Relaxed structures from a DFT study of Ni(CO)4 adsorbed on Si-terminated NiSi2(111)

They can include metastable forms and reference structures, such as a clean host or a free molecule. Learned potentials proposed many of the starting structures, and made any amorphous part.

A slab (C4Ni37O4Si72), relaxed in rev-vdW-DF2 with the first 54 atoms held:
117
Lattice="11.5344 0 0 -5.7672 9.9891 0 0 0 30" pbc="T T F"
Si 0 2.22 6
Si 3.845 2.22 6
Si 7.69 2.22 6
Si -1.922 5.55 6
Si 1.922 5.55 6
Si 5.767 5.55 6
Si -3.845 8.879 6
Si 0 8.879 6
Si 3.845 8.879 6
Ni 1.922 1.11 6.785
Ni 5.767 1.11 6.785
Ni 9.612 1.11 6.785
Ni 0 4.44 6.785
Ni 3.845 4.44 6.785
Ni 7.69 4.44 6.785
Ni -1.922 7.769 6.785
Ni 1.922 7.769 6.785
Ni 5.767 7.769 6.785
Si 0 0 7.57
Si 3.845 0 7.57
Si 7.69 0 7.57
Si -1.922 3.33 7.57
Si 1.922 3.33 7.57
Si 5.767 3.33 7.57
Si -3.845 6.659 7.57
Si 0 6.659 7.57
Si 3.845 6.659 7.57
Si 1.922 1.11 9.139
Si 5.767 1.11 9.139
Si 9.612 1.11 9.139
Si 0 4.44 9.139
Si 3.845 4.44 9.139
Si 7.69 4.44 9.139
Si -1.922 7.769 9.139
Si 1.922 7.769 9.139
Si 5.767 7.769 9.139
Ni 0 0 9.924
Ni 3.845 0 9.924
Ni 7.69 0 9.924
Ni -1.922 3.33 9.924
Ni 1.922 3.33 9.924
Ni 5.767 3.33 9.924
Ni -3.845 6.659 9.924
Ni 0 6.659 9.924
Ni 3.845 6.659 9.924
Si 0 2.22 10.709
Si 3.845 2.22 10.709
Si 7.69 2.22 10.709
Si -1.922 5.55 10.709
Si 1.922 5.55 10.709
Si 5.767 5.55 10.709
Si -3.845 8.879 10.709
Si 0 8.879 10.709
Si 3.845 8.879 10.709
Si -1.892 3.309 12.277
Si 1.955 3.316 12.274
Si 5.802 3.31 12.277
Si -3.811 6.643 12.276
Si 0.028 6.645 12.275
Si 3.883 6.646 12.274
Si -5.733 9.972 12.271
Si -1.891 9.972 12.27
Si 1.955 9.965 12.276
Ni 0.038 2.201 13.057
Ni 3.877 2.201 13.056
Ni 7.724 2.187 13.054
Ni -1.891 5.53 13.066
Ni 1.958 5.54 13.054
Ni 5.808 5.531 13.066
Ni -3.809 8.862 13.06
Ni 0.03 8.86 13.073
Ni 3.885 8.861 13.073
Si 1.96 1.085 13.85
Si 0.039 4.422 13.831
Si 3.882 4.421 13.831
Si 7.727 4.407 13.848
Si 5.798 1.093 13.86
Si 9.656 1.093 13.858
Si -1.892 7.749 13.862
Si 5.812 7.75 13.864
Si 1.96 7.757 13.856
Si 0.081 2.195 15.442
Si 3.876 2.196 15.442
Si 7.745 2.168 15.435
Si -1.874 5.532 15.45
Si 1.978 5.551 15.43
Si -3.789 8.86 15.444
Si 5.829 5.533 15.451
Si 0.045 8.861 15.458
Si 3.911 8.861 15.458
Ni 0.065 4.433 16.114
Ni 3.892 4.433 16.114
Ni 7.744 4.38 16.141
Ni 1.979 1.081 16.164
Ni 5.813 1.101 16.175
Ni 9.68 1.101 16.173
Ni -1.88 7.741 16.176
Ni 5.837 7.742 16.179
Ni 1.979 7.768 16.162
Si -1.852 3.318 16.887
Si 1.978 3.328 16.898
Si 5.807 3.318 16.893
Si -3.79 6.586 16.906
Si 0.065 6.636 16.896
Si 3.89 6.635 16.899
Si -5.707 9.966 16.905
Si -1.873 9.966 16.905
Si 1.979 9.985 16.898
C -1.758 3.677 18.806
C 5.703 3.669 18.806
Ni 7.745 3.914 18.822
C 7.743 2.27 19.55
O -0.976 3.733 19.684
O 4.931 3.725 19.692
C 7.739 5.393 19.849
O 7.741 1.336 20.219
O 7.735 6.267 20.591

A slab (C4Ni37O4Si72), relaxed in rev-vdW-DF2 with the first 54 atoms held:
117
Lattice="11.5344 0 0 -5.7672 9.9891 0 0 0 30" pbc="T T F"
Si 0 2.22 6
Si 3.845 2.22 6
Si 7.69 2.22 6
Si -1.922 5.55 6
Si 1.922 5.55 6
Si 5.767 5.55 6
Si -3.845 8.879 6
Si 0 8.879 6
Si 3.845 8.879 6
Ni 1.922 1.11 6.785
Ni 5.767 1.11 6.785
Ni 9.612 1.11 6.785
Ni 0 4.44 6.785
Ni 3.845 4.44 6.785
Ni 7.69 4.44 6.785
Ni -1.922 7.769 6.785
Ni 1.922 7.769 6.785
Ni 5.767 7.769 6.785
Si 0 0 7.57
Si 3.845 0 7.57
Si 7.69 0 7.57
Si -1.922 3.33 7.57
Si 1.922 3.33 7.57
Si 5.767 3.33 7.57
Si -3.845 6.659 7.57
Si 0 6.659 7.57
Si 3.845 6.659 7.57
Si 1.922 1.11 9.139
Si 5.767 1.11 9.139
Si 9.612 1.11 9.139
Si 0 4.44 9.139
Si 3.845 4.44 9.139
Si 7.69 4.44 9.139
Si -1.922 7.769 9.139
Si 1.922 7.769 9.139
Si 5.767 7.769 9.139
Ni 0 0 9.924
Ni 3.845 0 9.924
Ni 7.69 0 9.924
Ni -1.922 3.33 9.924
Ni 1.922 3.33 9.924
Ni 5.767 3.33 9.924
Ni -3.845 6.659 9.924
Ni 0 6.659 9.924
Ni 3.845 6.659 9.924
Si 0 2.22 10.709
Si 3.845 2.22 10.709
Si 7.69 2.22 10.709
Si -1.922 5.55 10.709
Si 1.922 5.55 10.709
Si 5.767 5.55 10.709
Si -3.845 8.879 10.709
Si 0 8.879 10.709
Si 3.845 8.879 10.709
Si -1.887 3.309 12.271
Si 1.957 3.309 12.271
Si 5.803 3.309 12.271
Si -3.81 6.639 12.271
Si 0.035 6.639 12.271
Si 3.88 6.64 12.271
Si -5.732 9.969 12.271
Si -1.888 9.968 12.271
Si 1.958 9.969 12.271
Ni 0.038 2.197 13.066
Ni 3.883 2.197 13.064
Ni 7.728 2.197 13.065
Ni -1.885 5.527 13.063
Ni 1.96 5.527 13.063
Ni 5.805 5.528 13.064
Ni -3.807 8.857 13.065
Ni 0.038 8.857 13.063
Ni 3.883 8.858 13.066
Si 0.04 4.416 13.85
Si 3.885 4.416 13.85
Si -1.882 7.746 13.849
Si 1.963 7.746 13.85
Si 1.963 1.086 13.854
Si 5.808 1.086 13.851
Si 9.653 1.086 13.855
Si 7.73 4.416 13.85
Si 5.808 7.746 13.854
Si 0.057 2.186 15.446
Si 3.902 2.186 15.442
Si 7.749 2.185 15.444
Si -1.864 5.516 15.442
Si 1.979 5.517 15.441
Si 5.825 5.516 15.441
Si -3.787 8.846 15.445
Si 0.058 8.845 15.442
Si 3.903 8.846 15.446
Ni 1.981 1.076 16.162
Ni 5.826 1.076 16.157
Ni 9.671 1.075 16.165
Ni 0.058 4.406 16.156
Ni 3.903 4.406 16.156
Ni 7.748 4.405 16.157
Ni -1.864 7.735 16.154
Ni 1.98 7.735 16.156
Ni 5.825 7.735 16.162
Si -1.865 3.298 16.884
Si 1.982 3.298 16.88
Si 5.825 3.296 16.882
Si -3.786 6.623 16.88
Si 0.057 6.626 16.886
Si 3.902 6.623 16.88
Si -5.708 9.954 16.89
Si -1.862 9.956 16.881
Si 1.979 9.955 16.884
O 0.175 2.706 19.935
O -3.149 8.467 19.946
O 3.5 8.472 19.934
C 0.175 1.608 20.264
C -4.103 9.017 20.269
C 4.452 9.02 20.264
Ni -5.592 9.877 20.836
C -5.587 9.873 22.649
O -5.581 9.868 23.795

A slab (C4Ni37O4Si72), relaxed in rev-vdW-DF2 with the first 54 atoms held:
117
Lattice="11.5344 0 0 -5.7672 9.9891 0 0 0 30" pbc="T T F"
Si 0 2.22 6
Si 3.845 2.22 6
Si 7.69 2.22 6
Si -1.922 5.55 6
Si 1.922 5.55 6
Si 5.767 5.55 6
Si -3.845 8.879 6
Si 0 8.879 6
Si 3.845 8.879 6
Ni 1.922 1.11 6.785
Ni 5.767 1.11 6.785
Ni 9.612 1.11 6.785
Ni 0 4.44 6.785
Ni 3.845 4.44 6.785
Ni 7.69 4.44 6.785
Ni -1.922 7.769 6.785
Ni 1.922 7.769 6.785
Ni 5.767 7.769 6.785
Si 0 0 7.57
Si 3.845 0 7.57
Si 7.69 0 7.57
Si -1.922 3.33 7.57
Si 1.922 3.33 7.57
Si 5.767 3.33 7.57
Si -3.845 6.659 7.57
Si 0 6.659 7.57
Si 3.845 6.659 7.57
Si 1.922 1.11 9.139
Si 5.767 1.11 9.139
Si 9.612 1.11 9.139
Si 0 4.44 9.139
Si 3.845 4.44 9.139
Si 7.69 4.44 9.139
Si -1.922 7.769 9.139
Si 1.922 7.769 9.139
Si 5.767 7.769 9.139
Ni 0 0 9.924
Ni 3.845 0 9.924
Ni 7.69 0 9.924
Ni -1.922 3.33 9.924
Ni 1.922 3.33 9.924
Ni 5.767 3.33 9.924
Ni -3.845 6.659 9.924
Ni 0 6.659 9.924
Ni 3.845 6.659 9.924
Si 0 2.22 10.709
Si 3.845 2.22 10.709
Si 7.69 2.22 10.709
Si -1.922 5.55 10.709
Si 1.922 5.55 10.709
Si 5.767 5.55 10.709
Si -3.845 8.879 10.709
Si 0 8.879 10.709
Si 3.845 8.879 10.709
Si -1.888 3.31 12.271
Si 1.956 3.31 12.271
Si 5.801 3.311 12.271
Si -3.811 6.641 12.271
Si 0.034 6.64 12.271
Si 3.879 6.641 12.271
Si -5.733 9.97 12.271
Si -1.889 9.97 12.271
Si 1.957 9.97 12.271
Ni 0.036 2.199 13.065
Ni 3.881 2.199 13.064
Ni 7.726 2.199 13.064
Ni -1.886 5.529 13.063
Ni 1.959 5.529 13.063
Ni 5.803 5.529 13.065
Ni -3.809 8.859 13.066
Ni 0.036 8.859 13.063
Ni 3.882 8.859 13.065
Si 5.806 1.088 13.85
Si 0.039 4.418 13.849
Si -1.884 7.747 13.85
Si 1.961 7.747 13.85
Si 1.961 1.088 13.854
Si 9.651 1.088 13.854
Si 3.883 4.418 13.85
Si 7.728 4.418 13.85
Si 5.806 7.748 13.855
Si 0.054 2.189 15.445
Si 3.898 2.189 15.442
Si 7.744 2.189 15.442
Si -1.867 5.52 15.442
Si 1.976 5.52 15.442
Si 5.821 5.52 15.443
Si -3.791 8.849 15.446
Si 0.054 8.848 15.442
Si 3.899 8.849 15.445
Ni 1.976 1.079 16.163
Ni 5.821 1.08 16.156
Ni 9.666 1.079 16.162
Ni 0.054 4.409 16.155
Ni 3.899 4.409 16.157
Ni 7.743 4.409 16.157
Ni -1.867 7.739 16.155
Ni 1.977 7.739 16.155
Ni 5.822 7.739 16.164
Si -1.87 3.301 16.88
Si 1.978 3.301 16.881
Si 5.821 3.299 16.882
Si -3.79 6.627 16.883
Si 0.054 6.629 16.886
Si 3.898 6.627 16.882
Si -5.714 9.959 16.89
Si -1.866 9.959 16.882
Si 1.974 9.959 16.88
O 0.024 2.843 19.931
O -3.319 8.598 19.932
O 3.342 8.597 19.93
C 0.017 1.744 20.258
C -4.269 9.15 20.262
C 4.291 9.152 20.259
Ni 0.011 0.025 20.83
C 0.004 0.033 22.643
O -0.002 0.039 23.789

A slab (C4Ni37O4Si72), relaxed in rev-vdW-DF2 with the first 54 atoms held:
117
Lattice="11.5344 0 0 -5.7672 9.9891 0 0 0 30" pbc="T T F"
Si 0 2.22 6
Si 3.845 2.22 6
Si 7.69 2.22 6
Si -1.922 5.55 6
Si 1.922 5.55 6
Si 5.767 5.55 6
Si -3.845 8.879 6
Si 0 8.879 6
Si 3.845 8.879 6
Ni 1.922 1.11 6.785
Ni 5.767 1.11 6.785
Ni 9.612 1.11 6.785
Ni 0 4.44 6.785
Ni 3.845 4.44 6.785
Ni 7.69 4.44 6.785
Ni -1.922 7.769 6.785
Ni 1.922 7.769 6.785
Ni 5.767 7.769 6.785
Si 0 0 7.57
Si 3.845 0 7.57
Si 7.69 0 7.57
Si -1.922 3.33 7.57
Si 1.922 3.33 7.57
Si 5.767 3.33 7.57
Si -3.845 6.659 7.57
Si 0 6.659 7.57
Si 3.845 6.659 7.57
Si 1.922 1.11 9.139
Si 5.767 1.11 9.139
Si 9.612 1.11 9.139
Si 0 4.44 9.139
Si 3.845 4.44 9.139
Si 7.69 4.44 9.139
Si -1.922 7.769 9.139
Si 1.922 7.769 9.139
Si 5.767 7.769 9.139
Ni 0 0 9.924
Ni 3.845 0 9.924
Ni 7.69 0 9.924
Ni -1.922 3.33 9.924
Ni 1.922 3.33 9.924
Ni 5.767 3.33 9.924
Ni -3.845 6.659 9.924
Ni 0 6.659 9.924
Ni 3.845 6.659 9.924
Si 0 2.22 10.709
Si 3.845 2.22 10.709
Si 7.69 2.22 10.709
Si -1.922 5.55 10.709
Si 1.922 5.55 10.709
Si 5.767 5.55 10.709
Si -3.845 8.879 10.709
Si 0 8.879 10.709
Si 3.845 8.879 10.709
Si -1.888 3.31 12.272
Si 1.956 3.31 12.272
Si 5.801 3.31 12.271
Si -3.81 6.639 12.271
Si 0.034 6.64 12.272
Si 3.878 6.639 12.271
Si -5.734 9.97 12.271
Si -1.888 9.97 12.271
Si 1.956 9.97 12.271
Ni 0.037 2.199 13.065
Ni 3.881 2.199 13.065
Ni 7.726 2.199 13.065
Ni -1.885 5.528 13.065
Ni 1.959 5.528 13.065
Ni 5.804 5.528 13.062
Ni -3.808 8.858 13.062
Ni 0.036 8.858 13.065
Ni 3.881 8.858 13.062
Si 5.806 7.747 13.849
Si 1.961 1.087 13.851
Si 5.806 1.087 13.853
Si 9.651 1.087 13.851
Si 0.039 4.417 13.853
Si 3.884 4.417 13.851
Si 7.728 4.418 13.851
Si -1.884 7.747 13.851
Si 1.962 7.747 13.851
Si 0.055 2.19 15.446
Si 3.9 2.188 15.445
Si 7.744 2.188 15.445
Si -1.866 5.517 15.446
Si 1.976 5.517 15.446
Si 5.822 5.517 15.44
Si -3.789 8.848 15.44
Si 0.055 8.848 15.445
Si 3.898 8.848 15.44
Ni 1.977 1.077 16.157
Ni 5.822 1.078 16.161
Ni 9.667 1.077 16.157
Ni 0.055 4.408 16.16
Ni 3.901 4.409 16.157
Ni 7.744 4.409 16.157
Ni -1.869 7.738 16.157
Ni 1.978 7.738 16.157
Ni 5.822 7.738 16.155
Si -1.87 3.297 16.886
Si 1.979 3.297 16.887
Si 5.822 3.3 16.886
Si -3.793 6.629 16.878
Si 0.054 6.63 16.886
Si 3.902 6.629 16.878
Si -5.713 9.955 16.878
Si -1.869 9.957 16.886
Si 1.978 9.957 16.885
O 0.035 1.597 20
O -2.407 5.826 20.001
O 2.477 5.828 20
C 0.035 2.698 20.32
C -1.453 5.276 20.321
C 1.523 5.277 20.32
Ni 0.035 4.417 20.894
C 0.035 4.417 22.705
O 0.035 4.417 23.851
